Relaxed structures from a DFT study of an O vacancy near the interface of amorphous Al2O3 on amorphous InGaZn4O7

They can include metastable forms and reference structures, such as a clean host or a free molecule. Learned potentials proposed many of the starting structures, and made any amorphous part.

A periodic cell (Al104Ga22In22O309Zn88, charge +2), relaxed in HSE06:
545
Lattice="11 11 0 -11 11 0 0 0 25.5228" pbc="T T T"
Zn 3.57 4.383 0.045
O -8.813 11.348 0.001
Al -7.367 12.368 0.047
Al 3.594 12.374 0.029
Zn 3.563 15.419 0.032
O -2.436 7.804 0.136
O -5.485 14.877 0.147
Zn 0.553 1.36 0.157
Zn 0.558 12.39 0.19
O 5.514 14.933 0.158
O -2.444 18.78 0.173
Al -0.34 4.614 0.309
Zn 2.248 6.93 0.294
Zn -5.907 8.676 0.303
Al -0.301 15.625 0.338
Zn -0.484 7.946 0.421
Zn 5.075 8.639 0.374
Zn 2.247 18.022 0.37
Zn -0.483 18.935 0.421
O -4.008 9.756 0.533
Ga -4.358 11.527 0.467
Ga 6.615 11.509 0.488
In -3.45 5.852 0.648
O 6.97 9.737 0.561
O 3.176 8.838 0.739
In -3.431 16.834 0.668
O -7.786 8.877 0.754
O 2.992 5.62 1.424
O -5.005 7.24 1.366
O 6.004 7.207 1.412
Zn -2.381 13.311 1.397
Zn 8.611 13.289 1.399
O 3 16.641 1.416
O -7.027 12.881 1.699
O 3.956 12.878 1.684
O -0.567 1.565 1.806
O -0.566 12.578 1.821
O -3.225 3.964 2.054
O -0.14 4.502 2.094
O 0.852 7.622 2.089
In -3.258 8.474 2.074
In 7.742 8.46 2.103
O -4.121 12.37 2.079
O 6.851 12.355 2.098
O -3.222 14.993 2.051
O -0.12 15.501 2.119
O 0.886 18.624 2.096
In -5.265 14.208 2.259
In 5.732 14.209 2.252
Zn -6.521 6.543 2.357
Zn 4.456 6.53 2.378
O -2.411 6.582 2.513
O -2.347 17.596 2.549
Zn 1.353 5.722 2.559
Zn -8.61 8.92 2.598
Zn 2.374 8.894 2.582
Zn 1.381 16.72 2.574
Zn -0.298 10.914 2.771
Zn 10.704 10.907 2.77
O -1.458 9.36 2.932
O -1.464 20.362 2.941
O -9.319 10.698 3.047
O 1.684 10.688 3.033
Ga -7.938 11.979 3.045
Ga 3.067 11.973 3.042
Zn 0.332 2.814 3.132
Zn 0.344 13.813 3.155
O 4.88 4.884 3.303
O 4.889 15.892 3.29
Zn -0.498 18.703 3.531
In -2.062 4.836 3.611
Zn -0.482 7.727 3.557
O -7.194 7.924 3.612
O 3.794 7.924 3.619
O -4.033 9.592 3.616
O 6.956 9.575 3.636
In -2.047 15.834 3.633
O 2.178 2.46 3.793
O -6.596 11.027 3.84
Zn -4.681 11.651 3.838
O 2.185 13.448 3.802
O 4.394 11.024 3.86
Zn 6.302 11.643 3.855
O -5.426 13.547 4.349
O 1.96 5.474 4.438
Zn -5.695 8.942 4.425
O 5.538 13.553 4.358
O 1.977 16.458 4.448
Zn 5.3 8.925 4.457
In 3.444 3.874 4.618
Ga -2.35 10.003 4.582
Ga 8.643 9.997 4.591
In 3.469 14.859 4.614
O -0.783 3.413 4.67
O -0.778 14.407 4.684
Zn -5.22 5.715 4.822
O -0.711 11.157 4.77
O 10.276 11.156 4.773
Zn -5.232 16.714 4.836
O 0.943 8.399 4.893
O 0.939 19.389 4.864
O -1.031 6.325 4.989
O -1.02 17.313 5.02
Zn 2.624 7.317 5.09
Zn -9.947 10.34 5.107
Zn 1.074 10.354 5.08
Zn 2.623 18.312 5.067
O -3.401 5.015 5.279
O -3.318 11.415 5.348
O -3.407 16.019 5.277
O 7.665 11.407 5.357
O -4.634 7.37 5.543
O 6.349 7.361 5.578
In 0.387 4.838 5.722
Zn -6.744 11.453 5.726
In 0.407 15.823 5.738
O -2.057 8.634 5.782
Zn 4.245 11.447 5.751
O -2.07 19.625 5.79
Ga -2.857 6.862 5.89
Zn -1.575 12.518 5.939
Zn 9.406 12.521 5.926
Ga -2.868 17.857 5.906
O -6.357 15.633 6.083
O 4.652 15.646 6.078
O -5.908 9.728 6.194
O 5.084 9.722 6.216
O -8.602 11.202 6.216
O 2.389 11.174 6.241
In -4.543 14.218 6.173
In 6.445 14.217 6.18
In -0.24 7.95 6.61
In -0.238 18.936 6.581
O 1.792 3.57 6.679
O 1.801 14.556 6.699
O 3.251 18.709 6.848
O 3.253 7.691 6.875
Zn -4.361 10.791 6.893
Zn 6.629 10.788 6.92
Zn 1.488 1.655 6.986
O -5.623 12.448 7.012
O 5.366 12.442 7.038
Zn 1.51 12.638 7.038
O 8.183 13.44 7.139
O -2.799 13.457 7.136
Zn -5.69 8.095 7.195
Zn 5.314 8.11 7.254
O 0.561 6.139 7.423
O 0.568 17.15 7.419
Zn -8.242 9.565 7.458
Zn 2.76 9.554 7.489
O -0.305 1.442 7.598
O -0.298 12.423 7.621
O 0.759 20.393 7.578
O -2.257 6.9 7.72
O 0.774 9.342 7.671
O -2.271 17.884 7.733
Zn 4.69 5.12 7.97
Zn 4.688 16.105 7.969
O -4.743 15.03 8.192
O 6.257 15.028 8.194
Zn 2.327 17.771 8.24
Zn 2.307 6.792 8.277
Zn -1.306 2.843 8.527
Ga 1.964 3.821 8.524
O -5.39 6.75 8.528
O -4.209 9.674 8.455
O 6.775 9.658 8.482
Zn -6.777 12.172 8.546
Zn -1.29 13.839 8.548
Ga 1.982 14.795 8.549
O 5.61 6.747 8.575
Zn 4.244 12.126 8.603
Zn 0.033 21.803 8.642
Zn 0.069 10.802 8.688
Zn -3.681 5.622 8.815
Zn -4.005 13.343 8.781
Zn 6.979 13.339 8.791
Zn -3.68 16.614 8.824
O -7.169 10.299 8.936
O -8.426 13.124 8.94
O 2.579 13.09 8.943
Zn -0.735 16.705 8.949
Zn -0.739 5.699 8.959
O 3.857 10.243 8.969
O 3.127 5.082 9.136
In -2.658 8.51 9.107
In 8.324 8.49 9.121
O 3.127 16.089 9.13
O -2.207 4.452 9.333
O 0.403 3.968 9.446
O 0.404 14.987 9.435
O -2.201 15.461 9.359
O -1.481 10.1 9.735
O 9.514 10.088 9.722
O -5.35 12.411 9.921
O 2.439 18.695 9.88
O 2.438 7.643 9.953
O 5.706 12.36 9.951
Zn -5.275 10.245 10.068
O -2.444 13.027 10.057
O 8.581 13.012 10.068
Zn 5.718 10.191 10.15
O -0.512 7.073 10.299
O -9.849 10.942 10.269
O 1.21 10.93 10.305
O -0.494 18.08 10.287
O -3.449 7.102 10.403
Zn -5.465 7.294 10.38
O -3.43 18.077 10.432
Zn 5.561 7.241 10.454
In -8.143 9.603 10.691
In 2.88 9.557 10.742
Ga 8.565 11.346 10.805
Ga -2.407 11.372 10.83
In 2.185 12.646 11.025
In -8.899 12.676 10.963
Ga -2.571 3.646 11.087
Ga 1.111 7.214 11.113
Ga -2.563 14.664 11.099
Ga 1.148 18.22 11.058
Zn 3.468 5.106 11.203
Zn 3.515 16.068 11.209
O 4.795 8.786 11.334
O -6.213 8.87 11.252
Zn 0.409 4.343 11.4
Zn -0.193 9.947 11.418
O 7.204 10.357 11.422
O -3.84 10.453 11.388
Ga 5.43 13.409 11.419
Ga -5.6 13.463 11.373
O 6.615 14.847 11.362
O -4.384 14.858 11.409
Zn 0.426 15.37 11.389
Zn -0.206 20.929 11.403
O 3.743 14.149 11.578
Zn -1.999 6.93 11.708
O -7.283 14.176 11.691
Zn -1.978 17.917 11.719
O -1.396 4.883 11.834
O -6.033 6.145 11.927
O -7.637 11.319 11.909
O 3.525 11.266 11.864
O -1.38 15.911 11.871
O 4.964 6.065 11.983
O 1.235 19.779 12.034
O 1.705 5.697 12.087
O 1.202 8.772 12.08
O 1.745 16.733 12.073
O 0.744 2.604 12.221
O 9.725 11.327 12.246
O -1.184 11.408 12.188
O 0.772 13.643 12.198
Zn -4.524 5.274 12.75
O -1.6 8.618 12.667
O -1.517 19.556 12.713
O -2.527 13.588 12.821
O -2.535 2.58 12.869
Zn -4.519 16.237 12.855
Zn -6.232 7.848 12.967
Zn -3.238 9.572 12.976
Zn 4.727 7.734 13.058
Zn 8.007 9.716 13.058
O -5.442 12.606 13.123
Ga -0.786 12.964 13.14
Ga -0.818 1.919 13.154
O 5.665 12.573 13.163
Al -6.862 11.455 13.43
Al 4.171 11.439 13.472
O -2.985 6.191 13.591
Zn 0.016 8.542 13.709
O -2.99 17.159 13.686
Zn 0.138 19.487 13.682
Zn -1.329 5.219 13.77
Zn -1.292 16.252 13.818
O 2.965 7.438 13.911
Zn -6.721 14.331 13.893
O 3.048 18.498 13.876
Al 1.95 5.992 14.041
Ga -3.89 13.369 14.008
Zn 4.321 14.192 14.042
Al 2.079 17.023 14.005
O -4.59 8.302 14.136
Ga 7.129 13.418 14.104
Zn 1.551 2.598 14.247
O 0.188 6.615 14.214
Zn 1.624 13.618 14.174
O 2.68 4.331 14.278
O -6.716 9.885 14.281
O 3.234 12.575 14.336
O 6.2 15.05 14.321
O 2.752 15.384 14.258
O 0.296 17.602 14.321
O 0.226 1.129 14.407
O -0.526 3.641 14.403
O 4.233 9.87 14.374
O 0.231 12.208 14.428
O -0.534 14.651 14.433
O -4.86 14.931 14.418
O 6.107 7.897 14.504
O -3.81 10.703 14.529
O -7.713 12.409 14.634
O 7.139 10.337 14.666
Al -3.338 7.279 14.943
Al -8.111 8.877 14.942
O 1.237 9.569 14.897
O 1.273 20.583 14.86
Al 2.844 8.826 14.969
Al -5.148 9.724 15.213
Al -3.558 17.935 15.172
Al 5.727 9.487 15.362
Al -10.752 10.862 15.552
Al 0.397 10.976 15.578
O -3.033 12.947 15.609
O 7.769 12.758 15.725
O -1.845 7.793 15.792
O 9.595 10.159 15.838
O -1.289 10.399 15.93
Al -2.83 11.201 15.853
O 1.754 5.924 15.97
Al 0.125 6.696 16.045
Al 8.039 11.039 15.982
Al 5.937 15.766 16.027
O 4.43 16.683 16.012
O 2.012 17.028 16.029
Al -0.324 3.778 16.117
O -6.59 14.15 16.128
O 4.59 14.212 16.136
Al -0.228 14.698 16.129
Al 0.397 17.634 16.143
Al 2.89 4.397 16.204
O 4.426 5.594 16.173
Al 3.053 15.402 16.163
O 1.389 3.194 16.262
O -4.08 6.391 16.259
Al -6.953 12.451 16.29
O 1.508 14.247 16.266
Al -5.226 15.39 16.28
O -3.772 16.538 16.334
O -2.181 18.483 16.293
O -5.765 11.142 16.424
O -0.97 5.407 16.572
O 3.201 8.346 16.617
O -7.77 8.458 16.598
O 5.312 11.091 16.601
O -0.717 16.358 16.639
O -4.413 9.066 16.716
O -3.609 4.114 16.92
O 6.31 8.787 16.903
Al -1.252 8.955 16.952
Al -1.308 19.846 17.038
O 0.329 8.155 17.117
O -10.46 11.448 17.107
O 0.839 11.568 17.096
Al 4.822 12.747 17.091
O 0.344 19.168 17.059
O -1.205 2.836 17.238
O -1.156 13.791 17.314
Al -2.896 13.309 17.387
Al -2.324 16.829 17.43
Al 3.509 17.519 17.363
Al 1.3 1.909 17.527
Al -2.558 5.416 17.495
Al 3.57 6.396 17.548
Al 7.939 13.487 17.492
O -3.225 11.414 17.647
Al 1.607 13.009 17.557
O 7.726 10.977 17.741
O -7.997 12.444 17.674
O -4.332 14.297 17.748
Al -4.568 7.581 17.804
Al 1.944 8.611 17.844
Al -5.025 10.421 17.931
O 3.265 12.528 17.93
O 3.128 15.736 17.942
Al 1.977 19.759 17.873
O 2.999 4.686 17.984
Al 6.05 10.304 18.062
Al 6.354 7.628 18.216
O 6.149 13.33 18.173
O -5.977 6.669 18.401
O 5.059 6.522 18.598
O -3.245 6.673 18.578
O -1.626 9.512 18.61
O 2.423 18.237 18.597
O 2.444 7.178 18.682
O -3.21 17.783 18.667
O -1.527 20.43 18.692
O 2.218 10.029 18.826
O -8.718 10.183 18.823
O 0.938 2.911 18.913
O 1.064 14.014 18.903
O -1.836 15.752 18.944
O -5.117 8.979 19
Al -0.905 3.097 19.13
O -1.908 4.601 19.056
O 8.724 12.901 19.098
Al -0.791 14.276 19.103
O -5.884 11.408 19.209
O 5.907 8.944 19.275
Al 8.942 11.149 19.26
Al -2.069 11.249 19.255
Al 3.318 11.354 19.252
Al -7.667 11.839 19.327
O -2.505 13.183 19.264
O 5.073 11.219 19.364
Al 2.437 4.053 19.518
Al 2.532 15.239 19.499
Al -4.114 14.136 19.563
Al 5.724 14.104 19.691
O -4.589 4.723 19.995
Al -5.823 5.985 20.023
Al -1.087 8.544 19.995
O 1.127 16.342 20.041
O 1.115 5.287 20.07
Al -2.856 5.655 20.129
O 0.652 8.466 20.087
O -0.402 11.398 20.145
O -7.498 13.637 20.053
O 3.929 14.121 20.1
O 0.777 19.478 20.101
Al -0.941 19.591 20.109
Al 5.252 5.796 20.212
O -4.298 15.776 20.152
Al -2.713 16.76 20.158
Al 1.87 6.99 20.332
O 10.654 11.258 20.266
Al 2.035 18.007 20.311
O -1.652 7.004 20.434
Al -9.755 10.199 20.361
Al 1.114 10.204 20.366
Al -6.007 8.707 20.514
O -3.282 10.89 20.48
O -1.534 18.047 20.503
O 7.74 10.809 20.57
O 3.564 16.616 20.605
O 3.667 5.273 20.672
Al 4.953 8.616 20.701
O 2.371 11.471 20.744
O -8.592 11.44 20.815
Al -4.931 11.454 20.788
O -4.975 13.244 20.845
Al 6.096 11.365 20.925
O -0.506 14.146 20.915
O -0.535 3.055 20.973
O 3.238 8.297 21.001
O -7.706 8.369 20.962
O -5.156 7.23 21.117
O 5.908 13.109 21.144
O 5.816 7.137 21.244
Al 0.492 4.405 21.444
Al 0.581 15.456 21.433
O -1.553 9.252 21.552
O -5.703 10.062 21.562
Al -0.264 12.517 21.631
Al -6.626 13.658 21.62
Al -0.251 1.439 21.678
O 5.221 10.014 21.69
O -1.482 20.218 21.677
Al 4.267 13.662 21.836
O -2.689 5.589 21.983
O 2.178 14.823 22.02
O -2.56 16.626 22.034
O 2.059 3.826 22.087
O 1.812 6.619 22.118
Al -1.986 7.324 22.147
O 1.822 17.67 22.12
Al -2.637 10.549 22.16
Al 8.403 10.517 22.241
Al -1.942 18.366 22.224
O 0.842 10.185 22.275
O -10.05 10.098 22.379
Al 3.251 5.274 22.509
Al 2.303 11.366 22.541
O 9.227 12.148 22.532
O -1.776 12.181 22.453
Al 3.285 16.378 22.49
Al -8.625 11.371 22.564
O -6.927 12.19 22.609
Al -8.031 8.121 22.725
O 3.92 12.173 22.735
Al 2.947 8.03 22.764
O -6.269 15.031 22.761
O 4.698 15.115 22.805
O -0.308 4.921 22.949
O -4.183 11.438 22.877
O 1.046 12.693 22.889
O 1.07 1.625 22.958
Al -5.027 7.259 23.027
O -3.368 7.958 22.976
O 7.619 7.955 23.021
O 6.81 11.351 22.96
O -0.197 15.852 22.982
O -6.786 6.874 23.114
Al 5.961 7.213 23.123
O 4.185 6.798 23.167
O -0.574 7.572 23.205
Al -2.114 4.646 23.328
Al -0.426 9.377 23.334
Al -5.929 10.647 23.304
O -0.548 18.546 23.312
Al 5.009 10.578 23.395
O -3.422 14.423 23.368
O 7.525 14.412 23.383
Al -2.034 15.645 23.356
Al -0.368 20.364 23.395
O -7.728 9.92 23.463
O 3.177 9.872 23.456
Al -3.083 12.706 23.52
Al 7.875 12.694 23.529
Al 0.762 6.385 23.63
Al 0.838 17.404 23.662
Al 1.648 3.266 23.774
O -2.084 10.01 23.824
Al 1.639 14.325 23.755
O 8.953 9.976 23.909
O -5.24 8.935 24.015
Al -4.97 15.205 23.98
Al 6.021 15.257 23.99
O 2.275 5.113 24.117
O 5.707 8.872 24.079
O 2.292 16.134 24.074
O -4.469 5.917 24.172
O 1.889 7.884 24.197
O -4.468 16.867 24.21
O 1.959 18.914 24.207
Al -3.31 8.919 24.513
Al 7.694 8.91 24.558
O -7.978 13.732 24.742
O 3.002 13.763 24.745
Al -8.872 9.617 24.989
O 0.267 9.584 25.032
Al 2.088 9.594 24.99
O -5.941 11.469 25.025
O 0.374 3.195 25.073
O -1.96 4.771 25.111
O 5.015 11.428 25.064
O 0.396 14.205 25.09
O -1.916 15.779 25.131
O 0.306 20.578 25.104
O -2.978 12.495 25.236
O 7.971 12.493 25.251
O 0.307 6.188 25.396
O 0.363 17.189 25.425
O 2.154 11.343 25.506
